Relaxed structures from a DFT study of the etch step (*N)2(*NH)SiF + H2O(g) → (*N)2SiF(OH)···*NH2 (H2O adding across the Si-N back bond (to *NH)) on β-Si3N4(0001) with 6.0 F and 6.0 NH per nm²

They can include metastable forms, forms that only their symmetry keeps from distorting, and reference structures, such as a clean host or a free molecule. Many lattices were held, and may come from another functional. Learned potentials proposed many of the starting structures, and made any amorphous part.

A slab (9 F, 29 H, 60 N, 1 O and 45 Si atoms), relaxed in r2SCAN+rVV10 with the first 60 atoms held:
144
Lattice="13.1581 0 0 -6.5791 11.3953 0 0 0 22.5" pbc="T T F"
H 10.907 0.976 6
H 6.859 1.361 6
H 1.971 1.461 6
H 4.328 4.775 6
H 0.28 5.159 6
H 8.55 5.26 6
H -2.251 8.573 6
H 6.859 8.958 6
H 1.971 9.058 6
H 4.546 1.866 6.36
H -0.657 2.727 6.36
H 9.269 3.005 6.359
H -2.033 5.664 6.36
H 5.922 6.525 6.36
H 2.689 6.803 6.359
H 4.546 9.463 6.36
H -0.657 10.323 6.36
H -3.89 10.602 6.359
N 8.772 0 7.197
Si 10.487 0.212 7.197
Si 7.731 1.379 7.197
Si 1.52 2.207 7.197
N -0.203 2.392 7.197
N 4.609 2.426 7.197
N 8.752 2.779 7.197
N 2.193 3.798 7.197
Si 3.908 4.011 7.197
Si 1.152 5.177 7.197
Si 8.099 6.006 7.197
N -1.97 6.225 7.197
N 6.376 6.191 7.197
N 2.173 6.577 7.197
N -4.386 7.597 7.197
Si -2.672 7.809 7.197
Si 7.731 8.975 7.197
Si 1.52 9.804 7.197
N -0.203 9.989 7.197
N 4.609 10.023 7.197
N -4.406 10.375 7.197
N 4.386 0 8.649
N 10.985 1.02 8.649
N 1.97 1.372 8.649
N 6.783 1.406 8.649
Si 5.059 1.591 8.649
Si -1.152 2.42 8.649
Si 9.251 3.586 8.649
N -2.193 3.799 8.649
N 4.406 4.818 8.649
N 0.203 5.205 8.649
N 8.549 5.171 8.649
Si -1.52 5.389 8.649
Si 5.427 6.218 8.649
Si 2.672 7.384 8.649
N 4.386 7.597 8.649
N -2.173 8.617 8.649
N 1.97 8.969 8.649
N 6.782 9.003 8.649
Si 5.059 9.188 8.649
Si -1.152 10.017 8.649
Si -3.908 11.183 8.649
N 8.773 0.001 10.103
Si 10.49 0.203 10.093
Si 7.739 1.387 10.092
Si 1.506 2.21 10.093
N -0.22 2.386 10.101
N 4.619 2.414 10.104
N 8.755 2.793 10.102
N 2.191 3.798 10.105
Si 3.907 3.999 10.091
Si 1.159 5.185 10.094
Si 8.089 6.009 10.092
N -1.956 6.214 10.101
N 6.362 6.186 10.102
N 2.178 6.592 10.102
N -4.384 7.597 10.103
Si -2.667 7.797 10.093
Si 7.742 8.982 10.091
Si 1.509 9.81 10.09
N -0.22 9.986 10.105
N 4.621 10.014 10.102
N -4.4 10.391 10.105
N 10.956 1.025 11.541
N 1.982 1.398 11.542
N 6.796 1.378 11.539
N 4.37 4.824 11.535
N 0.215 5.185 11.542
N 8.567 5.194 11.536
N -2.199 8.613 11.543
N 1.995 8.997 11.534
N 6.796 8.968 11.534
Si 5.077 1.589 11.571
Si -1.161 2.409 11.569
Si 9.247 3.603 11.566
N -2.193 3.799 11.649
Si -1.504 5.384 11.567
Si 5.415 6.203 11.565
Si 2.67 7.406 11.562
Si 5.081 9.183 11.563
Si -1.164 10.001 11.572
Si -3.918 11.202 11.572
N 4.385 -0.001 11.672
N 4.389 7.597 11.659
N -0.154 2.385 12.949
N 4.607 2.498 12.944
N 8.706 2.745 12.947
N 6.431 6.156 12.941
N -1.99 6.271 12.949
N 2.128 6.55 12.938
N -0.142 9.951 12.945
N 4.609 10.084 12.938
N -4.468 10.339 12.946
Si 10.467 0.217 12.978
Si 7.736 1.359 12.982
Si 1.527 2.228 12.982
Si 3.882 4.027 12.98
Si 1.158 5.167 12.981
Si 8.115 6.015 12.98
Si -2.694 7.809 12.984
Si 7.729 8.946 12.979
Si 1.544 9.817 12.977
N 8.773 0.001 13.132
N 2.189 3.805 13.138
N 8.77 7.593 13.137
H 4.621 1.969 13.809
H -0.624 2.782 13.768
H 9.17 3.041 13.8
H -2.104 5.678 13.767
H 5.961 6.387 13.809
H 2.565 6.84 13.805
H 4.644 9.561 13.806
H -0.609 10.188 13.813
H -4.029 10.626 13.813
F 10.93 1.008 14.288
F 6.776 1.337 14.258
F 2.037 1.405 14.255
F 4.349 4.867 14.255
F 0.233 5.192 14.282
F 8.599 5.199 14.261
F -2.229 8.649 14.261
F 6.768 8.927 14.255
F 2.041 8.999 14.256
O -1.881 3.601 15.095
H 11.069 2.789 15.571
H -1.362 4.14 15.7

A slab (9 F, 29 H, 60 N, 1 O and 45 Si atoms), relaxed in r2SCAN+rVV10 with the first 60 atoms held:
144
Lattice="13.1581 0 0 -6.5791 11.3953 0 0 0 22.5" pbc="T T F"
H 10.907 0.976 6
H 6.859 1.361 6
H 1.971 1.461 6
H 4.328 4.775 6
H 0.28 5.159 6
H 8.55 5.26 6
H -2.251 8.573 6
H 6.859 8.958 6
H 1.971 9.058 6
H 4.546 1.866 6.36
H -0.657 2.727 6.36
H 9.269 3.005 6.359
H -2.033 5.664 6.36
H 5.922 6.525 6.36
H 2.689 6.803 6.359
H 4.546 9.463 6.36
H -0.657 10.323 6.36
H -3.89 10.602 6.359
N 8.772 0 7.197
Si 10.487 0.212 7.197
Si 7.731 1.379 7.197
Si 1.52 2.207 7.197
N -0.203 2.392 7.197
N 4.609 2.426 7.197
N 8.752 2.779 7.197
N 2.193 3.798 7.197
Si 3.908 4.011 7.197
Si 1.152 5.177 7.197
Si 8.099 6.006 7.197
N -1.97 6.225 7.197
N 6.376 6.191 7.197
N 2.173 6.577 7.197
N -4.386 7.597 7.197
Si -2.672 7.809 7.197
Si 7.731 8.975 7.197
Si 1.52 9.804 7.197
N -0.203 9.989 7.197
N 4.609 10.023 7.197
N -4.406 10.375 7.197
N 4.386 0 8.649
N 10.985 1.02 8.649
N 1.97 1.372 8.649
N 6.783 1.406 8.649
Si 5.059 1.591 8.649
Si -1.152 2.42 8.649
Si 9.251 3.586 8.649
N -2.193 3.799 8.649
N 4.406 4.818 8.649
N 0.203 5.205 8.649
N 8.549 5.171 8.649
Si -1.52 5.389 8.649
Si 5.427 6.218 8.649
Si 2.672 7.384 8.649
N 4.386 7.597 8.649
N -2.173 8.617 8.649
N 1.97 8.969 8.649
N 6.782 9.003 8.649
Si 5.059 9.188 8.649
Si -1.152 10.017 8.649
Si -3.908 11.183 8.649
Si 10.487 0.2 10.091
Si 7.738 1.385 10.092
Si 1.511 2.21 10.093
N -0.218 2.386 10.102
N 4.623 2.418 10.102
N 8.753 2.794 10.102
N 2.194 3.798 10.103
Si 3.911 4 10.092
Si 1.162 5.184 10.09
Si 8.089 6.011 10.091
N -1.959 6.213 10.102
N 6.36 6.186 10.104
N 2.178 6.593 10.105
N -4.385 7.599 10.105
Si -2.668 7.799 10.094
Si 7.739 8.985 10.093
Si 1.507 9.807 10.093
N -0.219 9.983 10.102
N 4.62 10.011 10.105
N -4.403 10.392 10.101
N 2.192 11.394 10.103
N 10.948 1.025 11.535
N 1.99 1.396 11.54
N 6.794 1.378 11.537
N 4.375 4.821 11.54
N 0.216 5.169 11.533
N 8.572 5.199 11.536
N -2.196 8.617 11.543
N 1.98 8.993 11.542
N 6.798 8.978 11.541
N 4.386 0 11.65
Si 5.076 1.586 11.566
Si -1.166 2.403 11.563
Si 9.243 3.604 11.565
Si -1.501 5.379 11.561
Si 5.416 6.204 11.571
Si 2.664 7.403 11.572
Si 5.081 9.187 11.572
Si -1.164 10.007 11.568
Si -3.913 11.197 11.569
N 10.964 3.795 11.659
N 4.386 7.598 11.671
N -0.15 2.361 12.938
N 4.603 2.483 12.946
N 8.694 2.749 12.942
N 6.439 6.156 12.944
N -1.971 6.276 12.937
N 2.109 6.543 12.945
N 4.61 10.095 12.945
N -4.442 10.34 12.948
Si 10.462 0.228 12.98
Si 7.73 1.36 12.98
Si 1.535 2.221 12.979
Si 3.888 4.016 12.981
Si 1.151 5.149 12.976
Si 8.125 6.02 12.98
Si -2.684 7.807 12.979
Si 7.744 8.961 12.982
Si 1.532 9.823 12.983
N -0.153 9.983 12.951
N 8.77 0.004 13.137
N 2.193 3.797 13.131
N -4.379 7.598 13.139
H 4.613 1.93 13.797
H -0.62 2.589 13.806
H 9.126 3.042 13.81
H -1.93 5.756 13.806
H 5.973 6.403 13.81
H 2.543 6.832 13.814
H 4.642 9.573 13.813
H -0.604 10.387 13.768
H -3.886 10.575 13.775
F 10.928 1.068 14.255
F 6.781 1.349 14.261
F 1.994 1.423 14.284
F 4.35 4.856 14.258
F 0.192 5.128 14.254
F 8.619 5.198 14.257
F -2.197 8.586 14.288
F 6.78 8.932 14.256
F 2.033 8.999 14.257
O -2.512 11.158 15.108
H -2.369 10.33 15.58
H 3.558 0.325 15.702

A slab (9 F, 29 H, 60 N, 1 O and 45 Si atoms), relaxed in r2SCAN+rVV10 with the first 60 atoms held:
144
Lattice="13.1581 0 0 -6.5791 11.3953 0 0 0 22.5" pbc="T T F"
H 10.907 0.976 6
H 6.859 1.361 6
H 1.971 1.461 6
H 4.328 4.775 6
H 0.28 5.159 6
H 8.55 5.26 6
H -2.251 8.573 6
H 6.859 8.958 6
H 1.971 9.058 6
H 4.546 1.866 6.36
H -0.657 2.727 6.36
H 9.269 3.005 6.359
H -2.033 5.664 6.36
H 5.922 6.525 6.36
H 2.689 6.803 6.359
H 4.546 9.463 6.36
H -0.657 10.323 6.36
H -3.89 10.602 6.359
N 8.772 0 7.197
Si 10.487 0.212 7.197
Si 7.731 1.379 7.197
Si 1.52 2.207 7.197
N -0.203 2.392 7.197
N 4.609 2.426 7.197
N 8.752 2.779 7.197
N 2.193 3.798 7.197
Si 3.908 4.011 7.197
Si 1.152 5.177 7.197
Si 8.099 6.006 7.197
N -1.97 6.225 7.197
N 6.376 6.191 7.197
N 2.173 6.577 7.197
N -4.386 7.597 7.197
Si -2.672 7.809 7.197
Si 7.731 8.975 7.197
Si 1.52 9.804 7.197
N -0.203 9.989 7.197
N 4.609 10.023 7.197
N -4.406 10.375 7.197
N 4.386 0 8.649
N 10.985 1.02 8.649
N 1.97 1.372 8.649
N 6.783 1.406 8.649
Si 5.059 1.591 8.649
Si -1.152 2.42 8.649
Si 9.251 3.586 8.649
N -2.193 3.799 8.649
N 4.406 4.818 8.649
N 0.203 5.205 8.649
N 8.549 5.171 8.649
Si -1.52 5.389 8.649
Si 5.427 6.218 8.649
Si 2.672 7.384 8.649
N 4.386 7.597 8.649
N -2.173 8.617 8.649
N 1.97 8.969 8.649
N 6.782 9.003 8.649
Si 5.059 9.188 8.649
Si -1.152 10.017 8.649
Si -3.908 11.183 8.649
Si 10.487 0.2 10.091
Si 7.739 1.385 10.091
Si 1.51 2.209 10.093
N -0.218 2.384 10.102
N 4.619 2.416 10.102
N 8.756 2.793 10.102
N 2.194 3.797 10.104
Si 3.91 4 10.092
Si 1.162 5.184 10.09
Si 8.089 6.012 10.091
N -1.959 6.213 10.102
N 6.36 6.189 10.104
N 2.178 6.593 10.105
N -4.385 7.599 10.106
Si -2.667 7.799 10.094
Si 7.739 8.985 10.093
Si 1.507 9.806 10.093
N -0.219 9.982 10.101
N 4.621 10.011 10.105
N -4.404 10.393 10.1
N 2.192 11.393 10.104
N 10.948 1.025 11.535
N 1.988 1.394 11.541
N 6.794 1.378 11.536
N 4.374 4.821 11.539
N 0.216 5.169 11.533
N 8.572 5.198 11.535
N -2.196 8.616 11.542
N 1.979 8.993 11.543
N 6.799 8.981 11.542
N 4.386 -0.001 11.649
Si 5.076 1.585 11.566
Si -1.167 2.403 11.563
Si 9.244 3.605 11.564
Si -1.501 5.38 11.562
Si 5.416 6.204 11.57
Si 2.663 7.404 11.571
Si 5.081 9.187 11.572
Si -1.163 10.006 11.568
Si -3.912 11.195 11.568
N 10.964 3.795 11.659
N 4.386 7.599 11.671
N -0.151 2.361 12.938
N 4.604 2.483 12.946
N 8.695 2.749 12.941
N 6.438 6.156 12.944
N -1.971 6.277 12.938
N 2.11 6.542 12.945
N 4.609 10.096 12.946
N -4.436 10.336 12.948
Si 10.462 0.228 12.98
Si 7.731 1.36 12.979
Si 1.533 2.222 12.978
Si 3.889 4.016 12.981
Si 1.151 5.149 12.977
Si 8.125 6.02 12.979
Si -2.684 7.808 12.981
Si 7.745 8.959 12.982
Si 1.532 9.823 12.984
N -0.154 9.982 12.95
N 8.77 0.004 13.137
N 2.194 3.797 13.131
N -4.379 7.597 13.138
H 4.648 1.941 13.803
H -0.62 2.594 13.805
H 9.128 3.041 13.809
H -1.939 5.754 13.805
H 5.973 6.407 13.809
H 2.545 6.831 13.813
H 4.636 9.571 13.813
H -0.609 10.38 13.767
H -3.848 10.537 13.762
F 10.927 1.07 14.255
F 6.78 1.349 14.258
F 1.984 1.427 14.29
F 4.351 4.854 14.258
F 0.194 5.127 14.256
F 8.619 5.197 14.256
F -2.203 8.598 14.283
F 6.778 8.93 14.255
F 2.032 8.999 14.257
O -2.522 11.232 15.091
H 3.428 0.438 15.506
H -2.374 10.52 15.721

A slab (9 F, 29 H, 60 N, 1 O and 45 Si atoms), relaxed in r2SCAN+rVV10 with the first 60 atoms held:
144
Lattice="13.1581 0 0 -6.5791 11.3953 0 0 0 22.5" pbc="T T F"
H 10.907 0.976 6
H 6.859 1.361 6
H 1.971 1.461 6
H 4.328 4.775 6
H 0.28 5.159 6
H 8.55 5.26 6
H -2.251 8.573 6
H 6.859 8.958 6
H 1.971 9.058 6
H 4.546 1.866 6.36
H -0.657 2.727 6.36
H 9.269 3.005 6.359
H -2.033 5.664 6.36
H 5.922 6.525 6.36
H 2.689 6.803 6.359
H 4.546 9.463 6.36
H -0.657 10.323 6.36
H -3.89 10.602 6.359
N 8.772 0 7.197
Si 10.487 0.212 7.197
Si 7.731 1.379 7.197
Si 1.52 2.207 7.197
N -0.203 2.392 7.197
N 4.609 2.426 7.197
N 8.752 2.779 7.197
N 2.193 3.798 7.197
Si 3.908 4.011 7.197
Si 1.152 5.177 7.197
Si 8.099 6.006 7.197
N -1.97 6.225 7.197
N 6.376 6.191 7.197
N 2.173 6.577 7.197
N -4.386 7.597 7.197
Si -2.672 7.809 7.197
Si 7.731 8.975 7.197
Si 1.52 9.804 7.197
N -0.203 9.989 7.197
N 4.609 10.023 7.197
N -4.406 10.375 7.197
N 4.386 0 8.649
N 10.985 1.02 8.649
N 1.97 1.372 8.649
N 6.783 1.406 8.649
Si 5.059 1.591 8.649
Si -1.152 2.42 8.649
Si 9.251 3.586 8.649
N -2.193 3.799 8.649
N 4.406 4.818 8.649
N 0.203 5.205 8.649
N 8.549 5.171 8.649
Si -1.52 5.389 8.649
Si 5.427 6.218 8.649
Si 2.672 7.384 8.649
N 4.386 7.597 8.649
N -2.173 8.617 8.649
N 1.97 8.969 8.649
N 6.782 9.003 8.649
Si 5.059 9.188 8.649
Si -1.152 10.017 8.649
Si -3.908 11.183 8.649
Si 10.491 0.2 10.093
Si 7.741 1.384 10.091
Si 1.509 2.213 10.091
N -0.219 2.386 10.105
N 4.623 2.418 10.102
N 8.756 2.794 10.104
N 2.192 3.8 10.104
Si 3.91 4.001 10.092
Si 1.16 5.187 10.093
Si 8.088 6.009 10.092
N -1.957 6.214 10.105
N 6.361 6.183 10.102
N 2.174 6.595 10.101
N 8.771 7.596 10.103
Si -2.671 7.797 10.09
Si 7.737 8.982 10.093
Si 1.509 9.806 10.094
N -0.219 9.983 10.102
N 4.625 10.013 10.1
N -4.406 10.392 10.102
N 2.195 11.393 10.106
N 10.957 1.018 11.542
N 1.994 1.402 11.535
N 6.796 1.372 11.535
N 4.375 4.822 11.537
N 0.22 5.183 11.542
N 8.568 5.196 11.539
N -2.211 8.624 11.533
N 1.981 8.989 11.542
N 6.793 8.975 11.541
Si 5.08 1.588 11.565
Si -1.163 2.401 11.572
Si 9.244 3.603 11.571
Si -1.499 5.386 11.572
Si 5.414 6.206 11.566
Si 2.668 7.4 11.568
N 4.385 7.596 11.648
Si 5.073 9.185 11.569
Si -1.169 10.005 11.562
Si -3.914 11.204 11.563
N 4.384 0.003 11.659
N -2.192 3.797 11.671
N -0.141 2.356 12.946
N 4.612 2.491 12.941
N 8.692 2.741 12.944
N 6.428 6.167 12.946
N -1.968 6.297 12.945
N -0.157 9.964 12.938
N 4.591 10.069 12.948
N -4.458 10.345 12.938
Si 10.466 0.208 12.982
Si 7.73 1.349 12.98
Si 1.546 2.221 12.98
Si 3.891 4.021 12.98
Si 1.162 5.157 12.984
Si 8.113 6.02 12.981
N 2.142 6.536 12.95
Si -2.695 7.824 12.977
Si 7.737 8.956 12.978
Si 1.525 9.815 12.982
N 2.197 3.798 13.137
N -4.387 7.597 13.131
N 2.19 11.389 13.139
H 4.646 1.969 13.809
H -0.608 2.596 13.812
H 9.14 3.02 13.81
H -1.938 5.775 13.813
H 5.939 6.412 13.802
H 2.71 6.735 13.77
H 4.48 9.461 13.765
H -0.627 10.198 13.805
H -4.023 10.636 13.806
F 10.925 1.058 14.256
F 6.769 1.332 14.256
F 2.042 1.397 14.256
F 4.357 4.848 14.261
F 0.196 5.133 14.256
F 8.61 5.201 14.259
F -2.234 8.664 14.255
F 1.965 9.004 14.284
F 6.822 8.963 14.289
O 4.404 7.979 15.1
H 5.225 8.217 15.546
H 3.693 8.214 15.706

A slab (9 F, 29 H, 60 N, 1 O and 45 Si atoms), relaxed in r2SCAN+rVV10 with the first 60 atoms held:
144
Lattice="13.1581 0 0 -6.5791 11.3953 0 0 0 22.5" pbc="T T F"
H 10.907 0.976 6
H 6.859 1.361 6
H 1.971 1.461 6
H 4.328 4.775 6
H 0.28 5.159 6
H 8.55 5.26 6
H -2.251 8.573 6
H 6.859 8.958 6
H 1.971 9.058 6
H 4.546 1.866 6.36
H -0.657 2.727 6.36
H 9.269 3.005 6.359
H -2.033 5.664 6.36
H 5.922 6.525 6.36
H 2.689 6.803 6.359
H 4.546 9.463 6.36
H -0.657 10.323 6.36
H -3.89 10.602 6.359
N 8.772 0 7.197
Si 10.487 0.212 7.197
Si 7.731 1.379 7.197
Si 1.52 2.207 7.197
N -0.203 2.392 7.197
N 4.609 2.426 7.197
N 8.752 2.779 7.197
N 2.193 3.798 7.197
Si 3.908 4.011 7.197
Si 1.152 5.177 7.197
Si 8.099 6.006 7.197
N -1.97 6.225 7.197
N 6.376 6.191 7.197
N 2.173 6.577 7.197
N -4.386 7.597 7.197
Si -2.672 7.809 7.197
Si 7.731 8.975 7.197
Si 1.52 9.804 7.197
N -0.203 9.989 7.197
N 4.609 10.023 7.197
N -4.406 10.375 7.197
N 4.386 0 8.649
N 10.985 1.02 8.649
N 1.97 1.372 8.649
N 6.783 1.406 8.649
Si 5.059 1.591 8.649
Si -1.152 2.42 8.649
Si 9.251 3.586 8.649
N -2.193 3.799 8.649
N 4.406 4.818 8.649
N 0.203 5.205 8.649
N 8.549 5.171 8.649
Si -1.52 5.389 8.649
Si 5.427 6.218 8.649
Si 2.672 7.384 8.649
N 4.386 7.597 8.649
N -2.173 8.617 8.649
N 1.97 8.969 8.649
N 6.782 9.003 8.649
Si 5.059 9.188 8.649
Si -1.152 10.017 8.649
Si -3.908 11.183 8.649
N 8.772 0.001 10.103
Si 10.489 0.203 10.093
Si 7.739 1.387 10.092
Si 1.507 2.21 10.093
N -0.219 2.385 10.1
N 4.619 2.414 10.104
N 8.755 2.794 10.102
N 2.19 3.799 10.106
Si 3.907 3.999 10.091
Si 1.158 5.186 10.094
Si 8.09 6.009 10.092
N -1.954 6.215 10.101
N 6.362 6.185 10.102
N 2.176 6.593 10.102
N -4.383 7.596 10.104
Si -2.666 7.797 10.093
Si 7.741 8.982 10.091
Si 1.509 9.809 10.091
N -0.22 9.984 10.105
N 4.623 10.015 10.102
N -4.402 10.392 10.105
N 10.955 1.025 11.54
N 1.983 1.398 11.542
N 6.795 1.379 11.539
N 4.37 4.824 11.535
N 0.215 5.185 11.543
N 8.567 5.194 11.536
N -2.199 8.613 11.543
N 1.995 8.998 11.534
N 6.796 8.968 11.535
Si 5.077 1.588 11.571
Si -1.161 2.408 11.569
Si 9.247 3.603 11.566
N -2.193 3.799 11.65
Si -1.505 5.385 11.568
Si 5.415 6.202 11.565
Si 2.671 7.406 11.562
Si 5.081 9.183 11.563
Si -1.164 10 11.572
Si -3.917 11.202 11.572
N 4.385 -0.001 11.671
N 4.39 7.597 11.659
N -0.154 2.382 12.948
N 4.607 2.498 12.944
N 8.707 2.744 12.946
N 6.431 6.155 12.941
N 2.129 6.55 12.938
N -0.141 9.951 12.945
N 4.61 10.084 12.938
N -4.469 10.339 12.946
Si 10.468 0.217 12.978
Si 7.736 1.359 12.981
Si 1.526 2.227 12.982
Si 3.882 4.026 12.98
Si 1.159 5.167 12.981
Si 8.116 6.015 12.98
N -1.99 6.271 12.951
Si -2.694 7.811 12.984
Si 7.729 8.946 12.98
Si 1.545 9.817 12.977
N 8.773 0.001 13.132
N 2.189 3.804 13.139
N 8.769 7.593 13.137
H 4.625 1.97 13.81
H -0.631 2.761 13.771
H 9.182 3.029 13.797
H -2.113 5.679 13.768
H 5.962 6.387 13.809
H 2.565 6.841 13.805
H 4.646 9.562 13.806
H -0.609 10.186 13.813
H -4.03 10.626 13.813
F 10.93 1.011 14.286
F 6.777 1.337 14.258
F 2.033 1.406 14.257
F 4.348 4.866 14.256
F 0.239 5.196 14.286
F 8.601 5.199 14.26
F -2.231 8.658 14.257
F 6.768 8.928 14.255
F 2.042 8.998 14.255
O -1.84 3.611 15.108
H 11.1 2.839 15.641
H -1.239 4.143 15.64

A slab (9 F, 29 H, 60 N, 1 O and 45 Si atoms), relaxed in r2SCAN+rVV10 with the first 60 atoms held:
144
Lattice="13.1581 0 0 -6.5791 11.3953 0 0 0 22.5" pbc="T T F"
H 10.907 0.976 6
H 6.859 1.361 6
H 1.971 1.461 6
H 4.328 4.775 6
H 0.28 5.159 6
H 8.55 5.26 6
H -2.251 8.573 6
H 6.859 8.958 6
H 1.971 9.058 6
H 4.546 1.866 6.36
H -0.657 2.727 6.36
H 9.268 3.005 6.359
H -2.033 5.664 6.36
H 5.922 6.525 6.36
H 2.69 6.803 6.359
H 4.546 9.463 6.36
H -0.657 10.323 6.36
H -3.89 10.602 6.359
N 8.772 0 7.197
Si 10.487 0.212 7.197
Si 7.731 1.378 7.197
Si 1.52 2.207 7.197
N -0.203 2.392 7.197
N 4.609 2.426 7.197
N 8.752 2.779 7.197
N 2.193 3.798 7.197
Si 3.908 4.011 7.197
Si 1.152 5.177 7.197
Si 8.099 6.006 7.197
N -1.97 6.225 7.197
N 6.376 6.19 7.197
N 2.173 6.577 7.197
N -4.386 7.597 7.197
Si -2.672 7.809 7.197
Si 7.731 8.975 7.197
Si 1.52 9.804 7.197
N -0.203 9.989 7.197
N 4.609 10.023 7.197
N -4.406 10.375 7.197
N 4.386 0 8.649
N 10.985 1.02 8.649
N 1.97 1.372 8.649
N 6.782 1.406 8.649
Si 5.059 1.591 8.649
Si -1.152 2.42 8.649
Si 9.251 3.586 8.649
N -2.193 3.798 8.649
N 4.406 4.818 8.649
N 0.203 5.205 8.649
N 8.549 5.171 8.649
Si -1.52 5.39 8.649
Si 5.427 6.218 8.649
Si 2.672 7.384 8.649
N 4.386 7.597 8.649
N -2.173 8.617 8.649
N 1.97 8.969 8.649
N 6.782 9.003 8.649
Si 5.059 9.188 8.649
Si -1.152 10.017 8.649
Si -3.908 11.183 8.649
Si 10.495 0.191 10.084
Si 7.749 1.369 10.082
Si 1.507 2.182 10.149
N -0.224 2.397 10.09
N 4.63 2.425 10.099
N 8.757 2.786 10.099
N 2.192 3.775 10.114
Si 3.903 4.002 10.089
Si 1.163 5.16 10.09
Si 8.086 6.016 10.089
N -1.94 6.228 10.105
N 6.36 6.19 10.101
N 2.164 6.584 10.1
N -4.383 7.599 10.103
Si -2.668 7.809 10.094
Si 7.745 8.991 10.092
Si 1.507 9.798 10.094
N -0.218 9.983 10.103
N 4.63 10.01 10.105
N -4.396 10.396 10.11
N 2.206 11.382 10.099
N 10.967 1.022 11.533
N 6.816 1.328 11.519
Si -1.216 2.44 11.489
N 4.328 4.867 11.514
N 0.223 5.108 11.547
N 8.559 5.198 11.533
N -2.211 8.64 11.536
N 1.983 8.977 11.539
N 6.798 8.966 11.537
N 1.901 1.362 11.624
Si 5.111 1.618 11.563
Si 9.221 3.608 11.562
N 10.942 3.825 11.641
Si -1.49 5.402 11.566
Si 5.409 6.209 11.562
Si 2.662 7.382 11.568
Si 5.084 9.179 11.568
Si -1.169 10.027 11.568
Si -3.915 11.211 11.593
N 4.392 0.032 11.664
N 4.38 7.601 11.67
N -0.224 2.43 12.94
N 4.86 2.649 12.901
N 8.697 2.728 12.933
N 6.429 6.154 12.937
N -1.946 6.311 12.941
N 2.117 6.502 12.939
N -0.152 9.953 12.946
N 4.623 10.095 12.938
Si 10.447 0.209 12.966
Si 7.732 1.337 12.969
Si 3.913 4.041 12.969
Si 1.201 5.08 12.975
Si 8.113 6.01 12.98
Si -2.693 7.832 12.976
Si 7.733 8.932 12.982
Si 1.531 9.797 12.98
N -4.445 10.305 12.954
N 8.776 7.579 13.137
N 2.191 11.376 13.127
N 2.229 3.721 13.186
Si 1.684 2.054 13.282
H -0.556 1.662 13.532
H -0.474 3.223 13.534
H 4.869 2.119 13.764
H 9.09 3.05 13.81
H -1.891 5.804 13.817
H 5.954 6.367 13.806
H 2.588 6.764 13.799
H 4.654 9.576 13.808
H -0.613 10.219 13.809
H -3.942 10.551 13.798
F 3.045 1.27 13.885
F 10.939 1.046 14.24
F 4.331 4.93 14.235
F 0.186 5.039 14.221
F 8.608 5.177 14.249
F 6.796 1.301 14.261
F -2.238 8.663 14.261
F 6.765 8.907 14.252
F 2.034 8.976 14.252
O 0.931 1.588 14.728
H 1.556 1.219 15.355
